Relaxed structures: P21/m NbSe3(001) on Fm-3m TiN(100)

3 cells of NbSe3(001) on 12 of TiN(100), with [110] along [01-5]; the film is strained by +4.3% and −2.5% in the plane and −0.3% along its normal. The learned potential PET-MAD placed the film on the substrate, for up to three pairs of terminations. DFT then relaxed up to 6 Å on each side of the interface, with the rest of the substrate held and the rest of the film rigid, and the same atoms of each slab alone.

The interface (72 N, 18 Nb, 54 Se and 72 Ti atoms), relaxed in r2SCAN+rVV10:
216
Lattice="5.9858 8.9787 0 -5.9858 8.9787 0 0 0 40.32" pbc="T T F"
N 0.001 2.993 7.252
N -2.992 5.985 7.252
N 0.001 5.985 7.252
N 2.994 5.985 7.252
N -5.984 8.978 7.252
N -2.991 8.978 7.252
N 0.001 8.978 7.252
N 2.994 8.978 7.252
N -2.992 11.971 7.252
N 0.001 11.971 7.252
N 2.994 11.971 7.252
N 0.001 14.964 7.252
Ti -1.496 4.487 7.435
Ti 1.496 4.487 7.435
Ti -4.489 7.48 7.435
Ti -1.496 7.48 7.435
Ti 1.496 7.48 7.435
Ti 4.489 7.48 7.435
Ti -4.489 10.473 7.435
Ti -1.496 10.473 7.435
Ti 1.497 10.473 7.435
Ti 4.489 10.473 7.435
Ti -1.496 13.466 7.435
Ti 1.496 13.466 7.435
Ti -0.002 2.991 9.436
N -1.497 4.488 9.415
N 1.496 4.488 9.415
Ti -2.995 5.984 9.436
Ti -0.002 5.984 9.436
Ti 2.991 5.984 9.436
N -4.49 7.48 9.415
N -1.497 7.481 9.415
N 1.496 7.481 9.415
N 4.489 7.481 9.415
Ti -2.995 8.977 9.436
Ti -0.002 8.977 9.436
Ti 2.991 8.977 9.436
Ti 5.984 8.977 9.436
N -4.49 10.473 9.415
N -1.497 10.473 9.415
N 1.496 10.473 9.415
N 4.489 10.473 9.415
Ti -2.995 11.969 9.436
Ti -0.002 11.969 9.436
Ti 2.991 11.969 9.436
N -1.497 13.466 9.415
N 1.496 13.466 9.415
Ti -0.002 14.962 9.436
N -0.001 2.992 11.545
Ti -1.499 4.489 11.516
Ti 1.494 4.489 11.516
N -2.993 5.984 11.545
N -0.001 5.984 11.545
N 2.992 5.984 11.545
Ti -4.492 7.482 11.516
Ti -1.499 7.482 11.516
Ti 1.494 7.482 11.516
Ti 4.487 7.482 11.516
N -2.993 8.977 11.545
N -0.001 8.977 11.545
N 2.992 8.977 11.545
N 5.985 8.977 11.545
Ti -4.492 10.475 11.516
Ti -1.499 10.475 11.516
Ti 1.494 10.475 11.516
Ti 4.487 10.475 11.516
N -2.993 11.97 11.545
N -0.001 11.97 11.545
N 2.992 11.97 11.545
Ti -1.499 13.468 11.516
Ti 1.494 13.468 11.516
N -0.001 14.963 11.545
Ti -0.011 2.993 13.64
N -1.499 4.491 13.614
N 1.494 4.489 13.608
N -4.491 7.482 13.617
N -1.496 7.482 13.613
N 1.497 7.48 13.615
N 4.491 7.481 13.619
Ti -2.996 8.976 13.643
Ti 0.007 8.981 13.645
N -4.492 10.477 13.607
N -1.495 10.474 13.612
N 1.494 10.473 13.621
N 4.487 10.473 13.615
N -1.495 13.466 13.617
N 1.494 13.467 13.624
Ti -2.998 5.985 13.654
Ti -0.001 5.986 13.652
Ti 3.001 5.987 13.653
Ti 2.995 8.979 13.668
Ti 5.981 8.974 13.664
Ti -2.991 11.973 13.652
Ti 0.001 11.971 13.668
Ti 2.99 11.968 13.67
Ti -0.002 14.962 13.668
N -0.007 3 15.75
Ti -1.514 4.491 15.731
Ti 1.5 4.493 15.718
Ti -4.471 7.475 15.739
Ti -1.504 7.495 15.732
Ti 1.503 7.473 15.735
Ti 4.482 7.464 15.741
Ti -4.486 10.48 15.717
Ti -1.495 10.457 15.727
Ti 1.496 10.473 15.746
Ti 4.485 10.489 15.732
Ti -1.498 13.471 15.737
N -2.993 5.989 15.781
N -0.002 5.987 15.772
N 2.996 5.981 15.773
N -2.998 8.981 15.758
N 0.009 8.975 15.77
N 2.998 8.976 15.781
N 5.984 8.976 15.774
N -2.993 11.972 15.765
N 0 11.967 15.789
N 2.986 11.972 15.785
Ti 1.501 13.47 15.751
N 0.003 14.961 15.787
Ti 0.007 0.01 17.765
Ti 0.003 3.013 17.814
N -1.513 4.492 17.811
N 1.501 4.494 17.784
Ti -2.973 6.007 17.839
Ti -0.012 5.977 17.795
Ti 2.977 5.957 17.837
N -4.491 7.477 17.843
N -1.471 7.512 17.779
N 1.516 7.462 17.808
Ti 0.022 8.947 17.835
Ti -2.983 9.011 17.82
Ti 3.014 8.963 17.783
N -4.525 10.51 17.75
N -1.508 10.46 17.803
Ti -0.038 11.945 17.809
Ti -3.002 11.976 17.771
Ti 2.979 11.973 17.803
N -1.498 13.458 17.839
Ti 0.01 14.959 17.816
N 4.504 7.47 17.856
N 1.497 10.463 17.852
N 4.49 10.474 17.851
N 1.497 13.467 17.872
Se -3.91 9.511 20.315
Se 0.007 3.477 20.406
Se -2.147 6.413 20.44
Se 2.672 5.567 20.605
Se 0.606 8.482 20.574
Se -1.197 11.479 20.629
Se 4.076 8.729 20.748
Se 2.19 11.696 20.761
Se 0.007 14.643 20.79
Nb 0.173 5.943 21.465
Nb -1.781 8.899 21.52
Nb -3.666 11.952 21.474
Nb 4.277 6.797 22.529
Nb 2.341 9.704 22.535
Nb 0.414 12.597 22.535
Se 3.007 12.294 23.007
Se 0.92 15.27 23.004
Se 4.955 9.343 23.051
Se 0.539 3.998 23.185
Se -1.53 6.959 23.231
Se -3.5 10.004 23.193
Se 1.835 7.191 23.336
Se -2.076 13.216 23.323
Se -0.137 10.17 23.357
Se 4.359 6.734 25.325
Se 2.364 9.727 25.325
Se 0.369 12.72 25.325
Se -0.306 0.92 25.624
Se -2.301 3.913 25.624
Se 1.285 4.591 25.586
Se -4.297 6.905 25.624
Se -0.71 7.583 25.586
Se -2.705 10.576 25.586
Nb 1.867 7.196 26.067
Nb -0.129 10.189 26.067
Nb -2.124 13.182 26.067
Nb 3.967 10.919 27.373
Nb 1.972 13.912 27.373
Nb -0.024 16.905 27.373
Se 2.156 5.23 27.825
Se 0.161 8.223 27.825
Se -1.835 11.216 27.825
Se 3.436 8.365 27.987
Se 1.441 11.358 27.987
Se -0.554 14.351 27.987
Se 0.369 1.437 28.4
Se -1.626 4.43 28.4
Se -3.621 7.423 28.4
Se 3.821 10.846 30.215
Se 1.826 13.839 30.215
Se -0.17 16.832 30.215
Se 2.407 7.661 30.431
Se 0.412 10.654 30.431
Se -1.583 13.646 30.431
Se 0.824 3.911 30.689
Se -1.171 6.904 30.689
Se -3.167 9.897 30.689
Nb 0.232 1.324 31.109
Nb -1.764 4.317 31.109
Nb -3.759 7.31 31.109
Nb 4.287 6.763 32.059
Nb 2.291 9.756 32.059
Nb 0.296 12.749 32.059
Se 0.063 3.363 32.817
Se -1.933 6.356 32.817
Se -3.928 9.349 32.817
Se 1.866 7.285 32.9
Se -0.13 10.278 32.9
Se -2.125 13.271 32.9
Se 4.656 9.186 33.072
Se 2.661 12.179 33.072
Se 0.665 15.172 33.072

The strained slab of P21/m NbSe3(001) alone (18 Nb and 54 Se atoms), relaxed in r2SCAN+rVV10:
72
Lattice="5.9858 8.9787 0 -5.9858 8.9787 0 0 0 26.88" pbc="T T F"
Se 0.172 3.845 6.921
Se -1.823 6.838 6.921
Se -3.819 9.831 6.921
Se 2.756 5.597 7.52
Se 0.76 8.59 7.52
Se -1.235 11.583 7.52
Se 4.077 8.661 7.671
Se 2.082 11.654 7.671
Se 0.086 14.647 7.671
Nb 0.234 6.061 8.271
Nb -1.761 9.053 8.271
Nb -3.756 12.046 8.271
Nb 4.368 6.706 9.428
Nb 2.372 9.698 9.428
Nb 0.377 12.691 9.428
Se 4.973 9.293 9.85
Se 2.977 12.286 9.85
Se 0.982 15.279 9.85
Se 0.499 4.052 9.995
Se -1.496 7.045 9.995
Se -3.491 10.038 9.995
Se 1.885 7.197 10.224
Se -0.11 10.19 10.224
Se -2.105 13.183 10.224
Se 4.376 6.737 12.199
Se 2.38 9.729 12.199
Se 0.385 12.722 12.199
Se -0.29 0.922 12.498
Se -2.285 3.915 12.498
Se 1.302 4.593 12.46
Se -4.28 6.908 12.498
Se -0.694 7.586 12.46
Se -2.689 10.579 12.46
Nb 1.883 7.198 12.941
Nb -0.112 10.191 12.941
Nb -2.108 13.184 12.941
Nb 3.983 10.922 14.247
Nb 1.988 13.915 14.247
Nb -0.007 16.908 14.247
Se 2.172 5.232 14.699
Se 0.177 8.225 14.699
Se -1.818 11.218 14.699
Se 3.453 8.367 14.861
Se 1.458 11.36 14.861
Se -0.538 14.353 14.861
Se 0.385 1.44 15.274
Se -1.61 4.433 15.274
Se -3.605 7.425 15.274
Se 3.837 10.848 17.089
Se 1.842 13.841 17.089
Se -0.153 16.834 17.089
Se 2.423 7.663 17.305
Se 0.428 10.656 17.305
Se -1.567 13.649 17.305
Se 0.84 3.914 17.563
Se -1.155 6.907 17.563
Se -3.15 9.9 17.563
Nb 0.248 1.327 17.983
Nb -1.747 4.319 17.983
Nb -3.742 7.312 17.983
Nb 4.303 6.766 18.933
Nb 2.308 9.759 18.933
Nb 0.312 12.752 18.933
Se 0.079 3.366 19.692
Se -1.916 6.359 19.692
Se -3.912 9.352 19.692
Se 1.882 7.288 19.774
Se -0.113 10.281 19.774
Se -2.108 13.274 19.774
Se 4.672 9.188 19.946
Se 2.677 12.181 19.946
Se 0.682 15.174 19.946

The interface (72 N, 18 Nb, 54 Se and 72 Ti atoms), relaxed in r2SCAN+rVV10:
216
Lattice="5.9858 8.9787 0 -5.9858 8.9787 0 0 0 40.32" pbc="T T F"
N 0.001 2.993 6.994
N -2.992 5.985 6.994
N 0.001 5.985 6.994
N 2.994 5.985 6.994
N -5.984 8.978 6.994
N -2.991 8.978 6.994
N 0.001 8.978 6.994
N 2.994 8.978 6.994
N -2.992 11.971 6.994
N 0.001 11.971 6.994
N 2.994 11.971 6.994
N 0.001 14.964 6.994
Ti -1.496 4.487 7.177
Ti 1.496 4.487 7.177
Ti -4.489 7.48 7.177
Ti -1.496 7.48 7.177
Ti 1.496 7.48 7.177
Ti 4.489 7.48 7.177
Ti -4.489 10.473 7.177
Ti -1.496 10.473 7.177
Ti 1.497 10.473 7.177
Ti 4.489 10.473 7.177
Ti -1.496 13.466 7.177
Ti 1.496 13.466 7.177
Ti -0.002 2.991 9.178
N -1.497 4.488 9.158
N 1.496 4.488 9.158
Ti -2.995 5.984 9.178
Ti -0.002 5.984 9.178
Ti 2.991 5.984 9.178
N -4.49 7.48 9.158
N -1.497 7.481 9.158
N 1.496 7.481 9.158
N 4.489 7.481 9.158
Ti -2.995 8.977 9.178
Ti -0.002 8.977 9.178
Ti 2.991 8.977 9.178
Ti 5.984 8.977 9.178
N -4.49 10.473 9.158
N -1.497 10.473 9.158
N 1.496 10.473 9.158
N 4.489 10.473 9.158
Ti -2.995 11.969 9.178
Ti -0.002 11.969 9.178
Ti 2.991 11.969 9.178
N -1.497 13.466 9.158
N 1.496 13.466 9.158
Ti -0.002 14.962 9.178
N -0.001 2.992 11.287
Ti -1.499 4.489 11.258
Ti 1.494 4.489 11.258
N -2.993 5.984 11.287
N -0.001 5.984 11.287
N 2.992 5.984 11.287
Ti -4.492 7.482 11.258
Ti -1.499 7.482 11.258
Ti 1.494 7.482 11.258
Ti 4.487 7.482 11.258
N -2.993 8.977 11.287
N -0.001 8.977 11.287
N 2.992 8.977 11.287
N 5.985 8.977 11.287
Ti -4.492 10.475 11.258
Ti -1.499 10.475 11.258
Ti 1.494 10.475 11.258
Ti 4.487 10.475 11.258
N -2.993 11.97 11.287
N -0.001 11.97 11.287
N 2.992 11.97 11.287
Ti -1.499 13.468 11.258
Ti 1.494 13.468 11.258
N -0.001 14.963 11.287
N 1.493 7.482 13.35
Ti -0.003 2.989 13.408
N -1.497 4.489 13.359
N 1.492 4.49 13.355
Ti -2.994 5.985 13.409
Ti -0.009 5.984 13.39
Ti 2.993 5.987 13.401
N -4.493 7.482 13.363
N -1.498 7.483 13.357
N 4.491 7.482 13.355
Ti -2.998 8.979 13.409
Ti -0.002 8.976 13.392
Ti 3.002 8.978 13.39
Ti 5.984 8.98 13.409
N -4.493 10.477 13.362
N -1.496 10.476 13.357
N 1.493 10.473 13.351
N 4.491 10.476 13.356
Ti -2.999 11.972 13.396
Ti -0.001 11.974 13.386
Ti 2.995 11.973 13.408
N -1.497 13.468 13.359
N 1.493 13.468 13.36
Ti 0 14.967 13.406
N -0.005 2.994 15.513
Ti -1.512 4.505 15.48
Ti 1.511 4.5 15.468
N -2.998 5.988 15.517
N -0.008 5.987 15.505
N 2.994 5.984 15.512
Ti -4.466 7.489 15.486
Ti -1.517 7.483 15.478
Ti 1.509 7.479 15.458
Ti 4.475 7.481 15.469
N -5.982 8.98 15.518
N -2.991 8.982 15.525
N -0.002 8.98 15.509
N 2.993 8.974 15.501
Ti -4.461 10.474 15.486
Ti -1.518 10.489 15.473
Ti 1.507 10.477 15.466
Ti 4.466 10.465 15.47
N -3.001 11.976 15.519
N 0.001 11.971 15.503
N 2.992 11.973 15.515
Ti -1.516 13.451 15.479
Ti 1.501 13.462 15.48
N -0.001 14.963 15.521
Ti -0.004 2.997 17.491
N 1.471 4.508 17.538
Ti -3.01 5.981 17.533
Ti 2.995 5.995 17.52
N 1.486 7.471 17.528
Ti 0.019 8.97 17.517
Ti 2.99 8.971 17.547
N 1.519 10.448 17.511
N -1.482 10.491 17.543
Ti 2.991 11.962 17.513
Ti -0.008 14.961 17.516
Ti -0.002 17.952 17.526
N -1.502 4.495 17.606
Ti 0.009 6.008 17.563
N -4.497 7.483 17.605
N -1.494 7.488 17.578
N 4.503 7.479 17.583
Ti -2.955 9.002 17.557
N -4.497 10.483 17.609
N 4.492 10.472 17.592
Ti -3.022 12 17.585
Ti -0.031 11.954 17.567
N -1.505 13.465 17.585
N 1.492 13.476 17.589
Se 0.83 11.436 20.09
Se 2.801 8.532 20.205
Se 2.26 3.505 20.332
Se 0.17 6.391 20.285
Se -1.951 9.456 20.292
Se -1.394 3.226 20.445
Se -5.351 9.255 20.44
Se -1.05 14.451 20.44
Se -3.126 6.347 20.493
Nb 0.489 8.993 21.221
Nb 2.529 6.091 21.295
Nb -1.333 11.835 21.256
Nb 0.548 2.322 22.179
Nb -1.38 5.193 22.198
Nb -3.53 8.399 22.2
Se 1.964 14.677 22.549
Se 3.927 11.635 22.621
Se -0.141 17.69 22.585
Se -1.546 13.954 22.845
Se 2.407 7.976 22.946
Se 0.495 10.918 22.916
Se -1.098 7.723 23.044
Se 0.992 4.78 23.092
Se -3.01 10.762 23.11
Se 0.389 2.181 24.926
Se -1.606 5.173 24.926
Se -3.602 8.166 24.926
Se 1.315 7.222 25.338
Se -0.681 10.215 25.338
Se -2.676 13.208 25.338
Se 4.594 7.369 25.498
Se 2.599 10.361 25.498
Se 0.604 13.354 25.498
Nb 0.778 4.676 25.953
Nb -1.217 7.668 25.953
Nb -3.212 10.661 25.953
Nb 2.882 8.396 27.254
Nb 0.887 11.389 27.254
Nb -1.108 14.382 27.254
Se 1.064 2.695 27.703
Se -0.931 5.688 27.703
Se -2.927 8.681 27.703
Se 3.462 11 27.737
Se 1.467 13.993 27.737
Se -0.528 16.986 27.737
Se 2.389 5.857 27.996
Se 0.393 8.85 27.996
Se -1.602 11.843 27.996
Se 2.886 8.394 29.974
Se 0.891 11.387 29.974
Se -1.105 14.379 29.974
Se -1.693 2.57 30.18
Se -3.689 5.563 30.18
Se -5.684 8.556 30.18
Se 1.804 3.314 30.337
Se -0.192 6.307 30.337
Se -2.187 9.3 30.337
Nb 2.398 5.894 30.759
Nb 0.403 8.887 30.759
Nb -1.592 11.88 30.759
Nb 4.54 9.53 31.887
Nb 2.545 12.523 31.887
Nb 0.549 15.516 31.887
Se 0.693 6.926 32.514
Se -1.302 9.919 32.514
Se -3.297 12.912 32.514
Se 4.016 7.007 32.662
Se 2.021 10 32.662
Se 0.025 12.993 32.662
Se -1.405 2.747 33.244
Se -3.4 5.74 33.244
Se -5.395 8.732 33.244

The strained slab of P21/m NbSe3(001) alone (18 Nb and 54 Se atoms), relaxed in r2SCAN+rVV10:
72
Lattice="5.9858 8.9787 0 -5.9858 8.9787 0 0 0 26.88" pbc="T T F"
Se 2.045 3.447 6.947
Se 0.049 6.44 6.946
Se -1.946 9.433 6.946
Se 2.836 8.342 7.093
Se 0.842 11.335 7.094
Se -1.152 14.329 7.098
Se -1.361 3.292 7.185
Se -3.358 6.283 7.185
Se -5.351 9.277 7.185
Nb 2.412 5.879 7.962
Nb 0.419 8.872 7.963
Nb -1.578 11.863 7.962
Nb 0.479 2.351 8.895
Nb -1.517 5.345 8.895
Nb -3.512 8.336 8.895
Se 3.849 11.73 9.307
Se 1.854 14.722 9.308
Se -0.141 17.716 9.307
Se 2.332 7.987 9.555
Se 0.337 10.98 9.555
Se -1.659 13.973 9.555
Se 0.876 4.792 9.814
Se -1.118 7.785 9.814
Se -3.114 10.778 9.814
Se 0.338 2.231 11.619
Se -1.657 5.224 11.619
Se -3.652 8.217 11.619
Se 1.264 7.272 12.031
Se -0.731 10.265 12.031
Se -2.727 13.258 12.031
Se 4.544 7.419 12.191
Se 2.549 10.412 12.191
Se 0.553 13.405 12.191
Nb 0.727 4.726 12.646
Nb -1.268 7.719 12.646
Nb -3.263 10.712 12.646
Nb 2.832 8.447 13.947
Nb 0.837 11.44 13.947
Nb -1.159 14.432 13.947
Se 1.013 2.745 14.396
Se -0.982 5.738 14.396
Se -2.977 8.731 14.396
Se 3.412 11.05 14.431
Se 1.416 14.043 14.431
Se -0.579 17.036 14.431
Se 2.338 5.908 14.689
Se 0.343 8.901 14.689
Se -1.653 11.894 14.689
Se 2.835 8.444 16.667
Se 0.84 11.437 16.667
Se -1.155 14.43 16.667
Se -1.744 2.62 16.873
Se -3.739 5.613 16.873
Se -5.735 8.606 16.873
Se 1.753 3.364 17.03
Se -0.242 6.357 17.03
Se -2.238 9.35 17.03
Nb 2.348 5.945 17.452
Nb 0.352 8.938 17.452
Nb -1.643 11.931 17.452
Nb 4.489 9.58 18.581
Nb 2.494 12.573 18.581
Nb 0.499 15.566 18.581
Se 2.638 3.983 19.207
Se 0.642 6.976 19.207
Se -1.353 9.969 19.207
Se 3.965 7.058 19.355
Se 1.97 10.05 19.355
Se -0.025 13.043 19.355
Se -1.456 2.797 19.937
Se -3.451 5.79 19.937
Se -5.446 8.783 19.937
